Relaxed structures: amorphous B50Si31P19 oxide

A learned potential made each cell by melting and quenching, and DFT then relaxed it at 0 K.

A cell of the glass, with its volume free (B17O65P7Si11), relaxed in r2SCAN+rVV10:
100
Lattice="11.1921 0 0 0 11.1921 0 0 0 11.1921" pbc="T T T"
O 6.697 1.845 0.081
O 2.299 1.234 0.165
Si 8.247 1.59 0.21
B 5.453 2.501 0.255
O 3.234 4.933 0.277
O 9.336 6.11 0.289
O 0.695 6.552 0.345
O 1.346 9.571 0.585
Si 4.787 5.124 0.701
O 7.165 9.55 0.701
O 5.603 3.772 0.903
O 4.582 1.6 1.153
Si 10.534 6.792 1.192
O 10.285 8.406 1.316
P 3.108 1.527 1.459
Si 0.228 9.47 1.749
O 8.786 1.493 1.758
B 7.395 9.441 2.036
O 4.945 5.979 2.07
O 10.748 10.861 2.16
O 2.485 2.637 2.315
O 2.868 0.391 2.505
Si 9.314 0.283 2.649
O 10.632 6.186 2.645
O 6.756 8.456 2.735
O 8.237 10.286 2.752
O 1.155 8.892 2.989
B 5.352 5.476 3.274
O 4.89 4.268 3.72
O 8.705 7.1 3.724
Si 2.486 1.464 3.821
B 9.996 6.539 3.895
Si 7.193 7.489 3.961
O 0.82 1.726 4.085
O 6.187 6.219 4.062
O 1.992 6.847 4.108
O 9.645 0.902 4.16
B 3.744 3.817 4.288
P 1.078 8.056 4.284
O 3.509 2.499 4.562
O 2.767 4.734 4.637
O 10.854 7.684 4.589
O 10.114 5.416 4.78
O 2.67 0.204 4.92
O 8.344 3.68 4.946
B 2.873 6.05 4.854
P 10.916 1.15 5.003
O 6.89 8.384 5.341
O 1.705 8.893 5.408
O 0.18 10.933 5.489
P 9.053 4.862 5.745
O 3.781 6.675 5.665
Si 1.739 10.485 5.808
B 7.645 2.867 5.864
O 6.284 2.962 5.865
O 10.699 2.003 6.199
O 8.059 5.823 6.25
B 4.83 6.113 6.375
O 4.954 4.796 6.508
O 8.353 2.207 6.797
B 5.627 3.644 6.841
P 6.61 8.214 6.836
O 9.844 4.126 6.858
O 5.69 6.993 7.048
B 9.682 2.694 7.127
O 5.781 9.449 7.281
O 2.139 10.518 7.336
O 7.914 8.195 7.587
O 5.602 3.144 8.107
O 4.531 11.098 8.347
B 5.631 10.295 8.409
O 9.994 2.397 8.494
Si 2.956 11.064 8.606
O 3.674 4.292 8.882
O 2.391 1.336 8.988
O 9.212 6.796 9.049
B 8.178 7.886 9.023
B 4.671 3.353 9.085
O 1.716 5.861 9.531
O 6.456 10.334 9.455
B 9.716 3.122 9.569
O 9.963 4.543 9.569
O 6.906 7.436 9.588
O 8.685 8.98 9.739
O 0.205 10.5 9.686
O 1.098 8.107 9.759
O 2.693 9.965 9.8
Si 2.564 4.573 10.036
P 9.04 5.655 10.025
O 7.559 5.201 10.088
B 6.582 6.257 10.113
B 2.133 1.958 10.165
O 4.651 2.631 10.225
O 1.658 3.233 10.212
P 1.218 9.601 10.209
B 1.171 6.837 10.29
Si 7.724 10.048 10.442
O 8.589 0.183 10.688
O 9.19 2.724 10.744
O 5.393 6.029 10.679

A cell of the glass, with its volume free (B18O64P6Si11), relaxed in r2SCAN+rVV10:
99
Lattice="11.1667 0 0 0 11.1667 0 0 0 11.1667" pbc="T T T"
O 7.031 9.786 0.05
Si 1.571 5.111 0.074
O 5.258 5.949 0.121
O 5.457 0.438 0.167
O 8.227 3.312 0.467
O 2.82 1.791 0.724
O 4.829 8.724 0.68
O 7.715 0.877 0.752
B 6.626 11.039 0.822
P 3.56 3.036 0.851
O 2.719 4.343 0.95
O 0.198 5.238 0.894
B 10 5.373 0.872
O 10.806 1.961 1.15
B 8.347 3.854 1.768
O 9.335 4.738 1.943
O 4.456 3.184 2.126
B 4.94 8.789 2.101
O 6.397 10.644 2.148
O 7.419 3.425 2.636
O 0.311 0.154 2.731
P 11.088 1.682 2.683
O 5.828 7.965 2.7
O 4.983 5.755 2.798
O 4.044 9.541 2.772
B 6.021 6.629 2.878
O 11.038 9 2.891
B 10.608 10.27 2.965
O 9.271 7.441 3.185
O 9.605 1.718 3.272
O 0.852 2.591 3.307
Si 4.647 4.277 3.327
O 7.249 6.19 3.262
O 9.3 10.528 3.331
B 6.404 0.054 3.378
B 8.78 0.621 3.469
B 10.457 7.97 3.613
O 7.479 0.792 3.827
B 4.141 10.404 3.834
B 8.369 6.691 3.89
B 7.137 3.656 3.961
O 3.303 4.462 4.217
O 5.309 11.058 4.179
O 5.806 3.702 4.3
O 3.035 10.629 4.574
O 11.091 7.54 4.734
O 8.093 3.84 4.898
O 8.522 6.406 5.212
P 2.959 4.293 5.728
O 0.786 9.869 5.737
O 3.2 2.737 5.915
Si 8.192 5.027 6.008
Si 2.26 10.532 5.965
O 1.662 4.793 6.131
Si 0.391 8.309 6.067
O 4.171 4.994 6.481
O 2.062 0.794 6.671
O 1.728 7.676 6.737
O 6.78 5.146 6.8
B 2.519 2.038 6.899
O 9.4 4.702 6.97
O 3.09 9.593 7.024
O 10.339 8.285 7.129
Si 5.394 4.856 7.53
B 2.583 8.42 7.519
O 10.936 3.302 8.012
O 2.336 2.659 8.095
B 9.921 4.22 8.129
O 5.335 3.403 8.241
O 5.17 5.962 8.726
Si 10.181 7.821 8.673
O 2.825 8.052 8.818
O 8.908 6.903 8.898
Si 1.024 3.002 8.963
O 0.369 7.029 9.121
O 4.645 1.062 9.215
O 9.485 4.58 9.354
Si 5.301 2.512 9.561
O 10.142 9.186 9.588
O 5.048 9.923 9.695
B 8.815 5.782 9.806
O 0.695 1.684 9.855
O 6.92 2.206 9.872
O 1.398 4.249 9.899
O 7.306 5.463 9.858
Si 1.658 7.655 9.877
O 6.286 7.796 9.923
B 4.991 0.098 10.108
P 5.989 6.18 10.054
O 9.304 1.608 10.201
B 11.099 9.634 10.447
O 1.141 9.016 10.626
P 5.812 9.018 10.71
O 4.586 3.254 10.811
Si 10.776 1.18 10.889
P 8.007 1.995 10.924
O 2.193 6.571 10.932
O 9.297 6.087 11.143
O 10.839 10.783 11.158

A cell of the glass, with its volume free (B17O65P7Si11), relaxed in r2SCAN+rVV10:
100
Lattice="10.8356 0 0 0 10.8356 0 0 0 10.8356" pbc="T T T"
B 4.728 7.292 0.021
O 1.088 8.449 0.095
O 2.272 5.742 0.333
O 7.751 6.474 0.253
O 0.784 3.638 0.466
O 10.415 6.132 0.455
O 4.614 6.043 0.559
B 3.495 5.269 0.719
O 7.869 1.876 0.83
P 2.339 8.461 0.832
O 10.333 1.781 0.998
B 6.465 2.054 1.07
O 5.92 3.267 1.082
Si 9.066 6.81 1.05
O 5.723 0.922 1.203
B 0.66 2.615 1.306
O 3.661 4.061 1.307
O 2.689 9.893 1.397
O 9.098 8.371 1.595
P 9.057 2.205 1.701
O 7.375 10.139 1.764
B 6.084 10.599 1.825
B 4.826 3.608 1.889
O 9.052 3.758 1.875
O 2.389 7.563 2.146
O 1.32 2.275 2.419
O 5.115 9.958 2.543
O 8.957 6.064 2.55
P 8.152 9.059 2.639
Si 3.539 10.278 2.736
O 0.348 4.81 2.868
P 9.729 4.804 2.909
O 3.165 0.972 2.973
O 7.03 8.009 2.952
O 9.109 1.604 3.117
O 4.877 3.499 3.218
B 1.937 1.458 3.309
O 6.916 2.213 3.467
O 4.579 7.285 3.603
Si 3.025 7.679 3.65
O 8.827 9.642 3.787
O 3.001 9.304 3.947
B 8.071 1.911 4.043
B 5.715 2.794 4.137
Si 6.078 7.5 4.177
O 9.13 4.318 4.27
O 1.373 1.062 4.508
O 6.671 6.024 4.526
O 2.126 6.795 4.645
O 5.014 1.693 4.738
O 6.245 3.687 5.183
O 8.39 1.874 5.364
O 6.202 8.499 5.424
B 1.936 0.36 5.545
B 9.742 4.689 5.464
O 10.582 5.743 5.477
P 5.978 5.125 5.637
O 4.615 5.577 5.932
Si 1.214 6.301 5.874
O 1.163 10.134 6.095
O 3.088 0.643 6.17
Si 4.479 1.539 6.21
O 9.453 3.914 6.536
O 0.846 7.712 6.645
P 8.808 2.471 6.733
B 6.12 8.873 6.742
O 6.962 5.292 6.837
O 1.884 5.231 6.855
O 10.1 1.632 7.009
O 4.183 2.924 6.988
O 5.513 0.713 7.146
P 1.23 9.066 7.209
O 4.847 8.786 7.307
O 7.23 9.286 7.403
O 7.806 2.456 7.782
B 0.284 1.824 7.943
O 1.101 2.881 7.853
O 2.584 8.944 7.865
B 3.917 9.412 8.051
Si 1.726 4.336 8.201
B 6.567 5.448 8.183
O 0.117 9.347 8.213
Si 4.539 3.44 8.495
O 5.666 4.554 8.706
B 10.407 10.545 8.693
Si 5.345 0.627 8.769
O 0.447 0.78 8.806
O 7.112 6.479 8.793
Si 7.724 9.717 8.908
O 4.065 10.432 8.921
O 9.103 10.61 8.917
O 3.132 4.111 8.969
O 0.712 5.114 9.187
O 4.938 2.089 9.341
O 6.625 10.795 9.464
O 8.014 8.436 9.793
B 7.159 7.256 10.008
O 5.83 7.798 10.334
Si 0.806 5.201 10.808
O 3.602 8.135 10.829

A cell of the glass, with its volume free (B18O64P6Si11), relaxed in r2SCAN+rVV10:
99
Lattice="10.955 0 0 0 10.955 0 0 0 10.955" pbc="T T T"
B 4.506 1.191 0.252
O 10.376 2.717 0.31
B 10.904 1.496 0.435
O 3.6 2.238 0.401
O 6.674 3.159 0.356
Si 6.921 8.938 0.371
O 9.182 4.951 0.744
O 8.418 9.427 0.747
O 10.881 9.379 0.837
O 5.64 1.155 1.03
B 6.607 2.099 1.187
B 3.005 2.579 1.579
O 5.913 9.029 1.632
O 10.703 0.818 1.657
O 2.177 3.65 1.671
O 0.391 5.184 1.759
B 1.718 4.88 2.014
P 0.31 10.336 1.951
O 1.859 10.508 2.011
P 9.832 5.224 2.146
O 7.534 1.988 2.185
O 3.477 7.945 2.234
O 9.452 6.718 2.378
O 2.542 5.846 2.473
O 6.379 6.072 2.506
B 2.378 7.22 2.643
O 3.169 1.75 2.67
Si 4.753 8.794 2.699
Si 2.896 0.233 3.125
O 1.244 7.764 3.111
O 4.192 10.246 3.158
O 9.465 4.349 3.259
O 10.786 9.861 3.293
B 9.192 7.371 3.581
P 6.526 6.831 3.737
Si 7.46 2.003 3.774
O 7.881 7.595 3.967
O 5.468 7.985 3.969
B 0.403 8.498 4.014
O 6.297 0.906 4.214
O 6.916 3.418 4.345
O 8.827 1.432 4.421
O 10.139 7.847 4.38
O 2.268 0.351 4.599
O 6.416 5.984 5.055
O 1.079 8.998 5.154
B 5.808 0.753 5.436
Si 6.761 4.474 5.548
Si 1.292 10.513 5.618
O 5.166 10.47 5.735
O 10.917 0.469 5.797
Si 9.436 1.056 5.871
O 8.102 4.443 6.44
O 5.947 1.618 6.463
O 5.492 4.135 6.515
O 8.495 10.858 6.569
B 9.242 3.746 6.725
O 9.292 2.383 6.766
O 10.364 4.467 7
O 4.548 8.523 7.144
O 6.889 9.222 7.064
B 8.2 9.697 7.148
P 5.462 9.792 7.063
O 2.017 10.389 7.073
Si 5.343 2.793 7.395
O 3.776 2.479 7.659
O 1.606 5.73 7.79
O 9.083 8.89 7.811
B 2.518 2.607 7.943
O 1.824 8.151 7.868
B 2.234 6.898 8.04
B 1.594 9.498 8.027
Si 0.073 5.359 8.124
O 10.398 6.892 8.056
O 1.327 2.737 8.16
O 5.173 10.673 8.242
O 3.538 6.69 8.524
O 5.926 7.215 8.645
P 4.575 7.802 8.601
O 6.127 2.862 8.78
O 8.143 6.682 8.835
P 9.289 7.661 8.762
O 0.892 9.896 9.092
O 8.533 3.607 9.538
O 10.843 4.82 9.63
O 4.214 8.871 9.609
B 6.881 6.621 9.669
B 5.049 10.207 9.723
O 6.481 5.284 9.836
B 0.155 10.786 9.802
Si 6.937 3.773 9.863
O 9.729 8.144 10.115
O 9.773 10.559 10.051
O 6.342 9.927 10.167
O 4.218 0.199 10.343
O 0.727 0.91 10.424
Si 9.767 3.991 10.506
O 6.943 7.42 10.807
B 9.592 9.424 10.921

A cell of the glass, with its volume free (B17O63P7Si10), relaxed in r2SCAN+rVV10:
97
Lattice="11.0893 0 0 0 11.0893 0 0 0 11.0893" pbc="T T T"
Si 3.098 6.938 0.008
O 8.163 3.887 0.117
Si 6.165 6.824 0.069
B 7.745 0.661 0.38
O 7.037 10.609 0.389
O 4.617 6.672 0.466
B 7.286 9.288 0.63
O 0.27 0.755 0.889
Si 0.544 3.981 0.874
O 10.184 3.315 1.218
O 7.096 6.193 1.248
O 8.736 1.016 1.255
B 8.953 3.868 1.259
O 2.18 7.284 1.307
O 0.292 5.469 1.412
O 8.231 8.853 1.509
O 10.714 8.006 1.603
O 1.748 3.234 1.665
Si 0.745 6.899 1.935
Si 10.161 0.706 1.966
O 5.863 4.275 2.063
O 8.408 4.441 2.374
Si 9.564 8.83 2.386
P 7.027 5.247 2.493
O 3.902 3.097 2.606
B 2.646 3.598 2.627
O 10.096 10.327 2.633
B 5.216 3.331 2.879
O 10.541 1.655 3.217
O 0.838 6.719 3.548
O 2.253 4.447 3.636
O 5.97 2.678 3.767
O 6.888 5.891 3.785
O 9.263 8.155 3.829
O 4.258 9.233 4.045
Si 1.89 5.82 4.362
B 10.018 1.443 4.455
O 8.675 1.54 4.635
O 3.133 6.748 4.713
B 9.869 8.102 5.039
B 5.736 2.194 5.075
O 11.071 8.788 5.219
B 7.795 0.782 5.349
O 4.328 1.807 5.299
P 4.936 8.999 5.297
O 6.414 9.446 5.321
O 6.512 1.073 5.478
O 10.861 1.086 5.477
O 4.55 5.219 5.761
O 1.223 5.4 5.839
B 3.924 6.561 5.856
O 1.961 9.887 5.93
O 9.305 7.381 6.047
O 4.892 7.64 6.031
B 0.57 9.651 6.036
O 8.269 10.706 5.979
O 6.107 3.325 6.089
B 7.413 9.673 6.251
B 3.722 2.011 6.445
O 4.354 10.052 6.496
B 10.592 0.561 6.702
P 5.063 4.184 6.746
P 2.964 10.524 6.914
O 2.888 0.977 6.986
O 11.012 10.387 6.999
O 3.069 6.536 7.121
O 3.886 3.189 7.187
P 1.652 5.973 7.213
O 7.575 8.845 7.307
Si 8.434 7.474 7.41
O 0.723 7.186 7.521
O 7.468 6.189 7.594
O 10.043 1.341 7.69
O 5.481 4.902 8.03
O 1.468 4.909 8.264
O 2.672 10.037 8.318
B 6.566 5.682 8.487
O 9.449 7.622 8.666
O 7.437 3.487 8.836
Si 11.014 7.473 8.967
P 10.004 1.01 9.218
O 0.573 8.872 9.475
O 0.425 0.917 9.609
Si 2.065 9.43 9.734
O 9.196 10.966 9.665
O 9.512 2.387 9.797
B 1.298 5.199 9.776
O 6.51 6.094 9.772
O 0.266 6.248 9.903
P 8.011 2.891 10.028
O 3.091 8.297 10.173
O 2.569 5.674 10.283
O 0.86 3.988 10.394
O 7.252 1.658 10.599
B 0.881 0.41 10.84
O 1.94 10.647 10.79
O 6.525 8.392 11.037

A cell of the glass, with its volume free (B17O65P7Si11), relaxed in r2SCAN+rVV10:
100
Lattice="11.1756 0 0 0 11.1756 0 0 0 11.1756" pbc="T T T"
O 10.365 3.213 0
O 1.374 9.413 0.208
O 8.081 7.968 0.306
P 0.647 2.99 0.506
Si 4.21 3.963 0.845
Si 8.489 6.475 0.756
O 3.105 5.144 0.914
O 7.105 5.676 1.025
O 1.686 7.008 0.986
O 5.954 0.626 1.105
B 7.312 0.862 1.187
O 7.704 2.187 1.17
O 4.191 9.297 1.185
P 1.172 8.444 1.332
O 3.681 2.548 1.383
B 2.852 6.34 1.419
O 0.493 1.722 1.486
O 8.214 11.056 1.492
O 10.889 8.316 1.682
O 0.893 3.954 1.779
O 5.405 4.321 1.874
B 8.684 2.508 2.079
B 6.574 4.974 2.063
O 9.317 6.637 2.147
B 5.32 0.194 2.231
O 9.029 3.804 2.312
O 3.689 6.972 2.304
B 3.381 1.73 2.413
B 9.176 0.189 2.454
Si 3.626 8.589 2.515
O 4.075 0.573 2.634
B 9.994 7.722 2.619
O 1.992 8.902 2.588
O 9.268 1.525 2.829
Si 0.943 2.645 2.835
O 9.97 10.464 3.016
O 6.052 10.634 3.157
O 2.358 2.031 3.275
B 8.551 4.595 3.345
O 7.223 4.936 3.291
O 9.832 8.226 3.83
O 4.433 9.003 3.833
B 5.625 9.661 3.98
O 0.103 3.025 4.135
B 10.067 9.636 4.162
O 9.362 4.888 4.393
Si 10.8 4.351 4.914
O 0.755 5.538 4.862
O 0.084 9.848 4.908
O 6.441 9.227 5.001
O 8.862 10.024 5.093
O 1.635 7.886 5.827
P 7.709 9.495 5.855
Si 1.477 6.312 6.109
O 2.57 3.282 6.183
Si 0.752 9.21 6.192
O 10.578 4.004 6.498
O 4.922 4.197 6.525
O 2.972 5.758 6.463
O 7.941 8.139 6.559
P 3.383 4.277 6.853
O 6.127 6.181 6.885
O 7.333 10.551 6.933
O 1.626 10.315 7.028
B 5.939 4.871 7.197
O 10.791 8.666 7.264
O 0.526 6.011 7.413
O 9.135 5.86 7.472
P 10.401 5.143 7.568
Si 6.811 7.446 7.587
O 5.737 8.706 7.729
O 6.681 4.261 8.142
O 1.262 1.41 8.179
Si 6.35 10.135 8.227
O 5.272 0.117 8.43
O 3.399 4.358 8.444
P 1.317 11.157 8.357
B 5.37 1.451 8.737
O 4.234 2.176 8.806
P 10.926 8.927 8.809
O 11.068 10.526 8.832
O 6.621 1.985 8.936
B 7.164 3.242 8.913
O 10.636 4.416 8.919
O 7.29 7.2 9.099
O 1.183 8.428 9.2
B 4.008 3.432 9.284
O 2.273 10.579 9.442
O 9.809 8.424 9.583
O 7.242 9.837 9.553
O 8.267 3.453 9.675
B 2.107 9.248 10.009
Si 9.586 4.217 10.144
Si 7.126 8.353 10.249
O 3.365 8.616 10.197
O 4.581 3.838 10.459
O 1.67 3.009 10.653
O 5.61 8.282 10.803
O 9.339 5.622 10.867
B 4.376 8.755 11.07
